Relaxed structures from a DFT study of the aqueous cleavage of the Si-C bond of SiF3-CH2SiH3 (a cluster model of SiC or SiCO) by water; 3 further explicit waters

They can include metastable forms and fragments. Learned potentials proposed many of the starting structures.

The reactants' complex (1 C, 3 F, 13 H, 4 O and 2 Si atoms, singlet), relaxed in B3LYP-D4 in a continuum of water:
23
pbc="F F F"
F -2.833 -2.495 -0.91
Si -2.158 -1.116 -0.452
F -2.326 -1.094 1.137
F -3.134 0.013 -1.019
C -0.442 -0.981 -1.015
Si 0.771 -2.308 -0.446
O 0.597 0.508 2.267
O 2.531 1.186 0.433
O 0.674 2.536 -1.077
O -1.244 1.903 0.791
H -0.055 -0.001 -0.691
H -0.455 -0.976 -2.12
H 0.387 -3.628 -1.003
H 0.778 -2.395 1.035
H 2.131 -1.953 -0.918
H -0.141 0.969 1.794
H 0.335 -0.424 2.303
H 2.946 0.407 0.035
H 1.904 0.834 1.114
H 0.512 2.069 -1.911
H 1.4 2.028 -0.635
H -1.554 2.72 1.21
H -0.623 2.196 0.078

The products' complex (1 C, 3 F, 13 H, 4 O and 2 Si atoms, singlet), relaxed in B3LYP-D4 in a continuum of water:
23
pbc="F F F"
F -0.943 3.689 -0.366
Si -0.43 2.251 0.228
F -1.193 2.595 1.714
F 0.275 1.898 -1.284
C 1.417 -1.477 0.549
Si 0.151 -1.634 1.914
O 0.637 -0.257 -2.87
O -1.496 -0.898 -1.72
O 1.07 2.161 0.932
O -1.449 0.919 0.018
H 2.411 -1.251 0.967
H 1.143 -0.671 -0.146
H 0.022 -0.373 2.689
H 0.536 -2.711 2.867
H -1.189 -1.978 1.368
H 0.731 0.565 -2.341
H -0.598 -0.749 -2.246
H -2.084 0.778 0.737
H -1.453 -1.766 -1.28
H 1.064 2.302 1.889
H 1.487 -2.418 -0.021
H -1.501 -0.16 -0.979
H 1.392 -0.814 -2.622

An intermediate (1 C, 3 F, 13 H, 4 O and 2 Si atoms, singlet), relaxed in B3LYP-D4 in a continuum of water:
23
pbc="F F F"
F -0.781 0.237 2.028
Si 0.374 1.45 1.546
F 1.638 2.56 1.185
F 0.364 1.997 3.099
C -0.805 2.185 0.3
Si -0.88 1.283 -1.337
O -1.606 -2.114 1.037
O 0.837 -2.143 0.259
O 1.038 -2.058 -2.32
O 1.427 0.169 1.165
H -1.829 2.181 0.71
H -0.528 3.23 0.086
H 0.469 1.157 -1.953
H -1.749 2.009 -2.303
H -1.43 -0.087 -1.176
H -1.484 -1.219 1.426
H -0.158 -2.238 0.496
H 0.923 -2.11 -0.756
H -2.227 -1.988 0.301
H 1.775 -2.593 -2.656
H 1.227 -1.153 -2.62
H 1.106 -1.22 0.626
H 2.298 0.464 0.859

An intermediate (1 C, 3 F, 13 H, 4 O and 2 Si atoms, singlet), relaxed in B3LYP-D4 in a continuum of water:
23
pbc="F F F"
F 0.324 -3.284 -1.673
Si -0.092 -2.05 -0.669
F -1.284 -1.566 -1.785
F 1.296 -2.367 0.266
C -1.289 -2.309 0.73
Si -1.644 -0.755 1.714
O 2.344 0.736 0.469
O 1.097 3.135 -0.122
O 0.61 -0.473 -0.936
O -0.51 1.634 -1.8
H -2.254 -2.672 0.338
H -0.898 -3.06 1.435
H -2.216 0.308 0.847
H -0.402 -0.218 2.331
H -2.616 -1.027 2.806
H 0.084 0.314 -1.349
H 2.022 1.656 0.308
H 1.371 -0.087 -0.357
H 1.614 3.843 -0.54
H -1.442 1.701 -1.54
H 0.667 3.556 0.64
H -0.028 2.277 -1.225
H 3.246 0.708 0.113
